Relaxed structures: MoO3 on SnS2

In the stack, the two sheets are strained by up to about 3% to share a cell.

The stack (Mo20O60S24Sn12), relaxed in r2SCAN+rVV10:
116
Lattice="7.3235 0 0 0 19.172 0 0 0 26.2553" pbc="T T F"
S 0.002 2.129 7.005
S 3.664 2.129 7.005
S 1.829 5.322 7.004
S 5.491 5.322 7.004
S 0.003 8.523 7.007
S 3.665 8.523 7.007
S 1.83 11.717 7.007
S 5.491 11.717 7.007
S 0.001 14.91 7.01
S 3.663 14.91 7.01
S 1.83 18.106 7.012
S 5.492 18.106 7.012
Sn 0 0.003 8.466
Sn 3.662 0.003 8.466
Sn 1.831 3.195 8.465
Sn 5.493 3.195 8.465
Sn -0.001 6.389 8.462
Sn 3.661 6.389 8.462
Sn 1.832 9.585 8.464
Sn 5.494 9.585 8.464
Sn 0 12.779 8.468
Sn 3.661 12.779 8.468
Sn 1.831 15.976 8.472
Sn 5.493 15.976 8.472
S 1.835 1.072 9.923
S 5.497 1.072 9.923
S 3.655 4.26 9.925
S 7.316 4.26 9.925
S 1.84 7.453 9.916
S 5.502 7.453 9.916
S 3.657 10.647 9.928
S 7.319 10.647 9.928
S 1.834 13.841 9.93
S 5.496 13.841 9.93
S 3.66 17.045 9.935
S 7.322 17.045 9.935
O 1.219 0.028 12.964
O 4.88 0.028 12.964
O 1.233 3.867 12.962
O 4.895 3.867 12.962
O 1.213 7.71 12.971
O 4.875 7.71 12.971
O 1.229 11.541 12.961
O 4.891 11.541 12.961
O 1.223 15.376 12.961
O 4.885 15.376 12.961
Mo 1.225 3.744 14.629
Mo 4.887 3.744 14.629
Mo 1.225 7.579 14.636
Mo 4.887 7.579 14.636
Mo 1.225 11.415 14.627
Mo 4.887 11.415 14.627
Mo 1.225 15.249 14.627
Mo 4.887 15.249 14.627
Mo 1.225 19.082 14.63
Mo 4.887 19.082 14.63
O 1.226 2.001 14.886
O 4.887 2.001 14.886
O 1.226 5.834 14.887
O 4.888 5.834 14.887
O 1.226 9.671 14.886
O 4.888 9.671 14.886
O 1.226 13.505 14.885
O 4.887 13.505 14.885
O 1.226 17.338 14.888
O 4.888 17.338 14.888
O 3.056 0.178 15.18
O 6.717 0.178 15.18
O 3.056 4.012 15.179
O 6.718 4.012 15.179
O 3.056 7.847 15.183
O 6.717 7.847 15.183
O 3.056 11.681 15.179
O 6.718 11.681 15.179
O 3.056 15.515 15.178
O 6.718 15.515 15.178
O 1.225 0.162 17.049
O 4.887 0.162 17.049
O 1.225 3.996 17.049
O 4.887 3.996 17.049
O 1.225 7.831 17.049
O 4.887 7.831 17.049
O 1.225 11.665 17.048
O 4.887 11.665 17.048
O 1.225 15.5 17.048
O 4.887 15.5 17.048
O 3.057 2.174 17.343
O 6.719 2.174 17.343
O 3.057 6.009 17.343
O 6.719 6.009 17.343
O 3.057 9.843 17.343
O 6.719 9.843 17.343
O 3.057 13.677 17.342
O 6.719 13.677 17.342
O 3.057 17.512 17.342
O 6.719 17.512 17.342
Mo 3.056 0.43 17.599
Mo 6.718 0.43 17.599
Mo 3.056 4.264 17.599
Mo 6.718 4.264 17.599
Mo 3.056 8.099 17.6
Mo 6.718 8.099 17.6
Mo 3.056 11.933 17.599
Mo 6.718 11.933 17.599
Mo 3.056 15.767 17.599
Mo 6.718 15.767 17.599
O 3.057 0.306 19.265
O 6.719 0.306 19.265
O 3.057 4.14 19.265
O 6.719 4.14 19.265
O 3.057 7.975 19.265
O 6.719 7.975 19.265
O 3.057 11.809 19.264
O 6.719 11.809 19.264
O 3.057 15.643 19.264
O 6.719 15.643 19.264
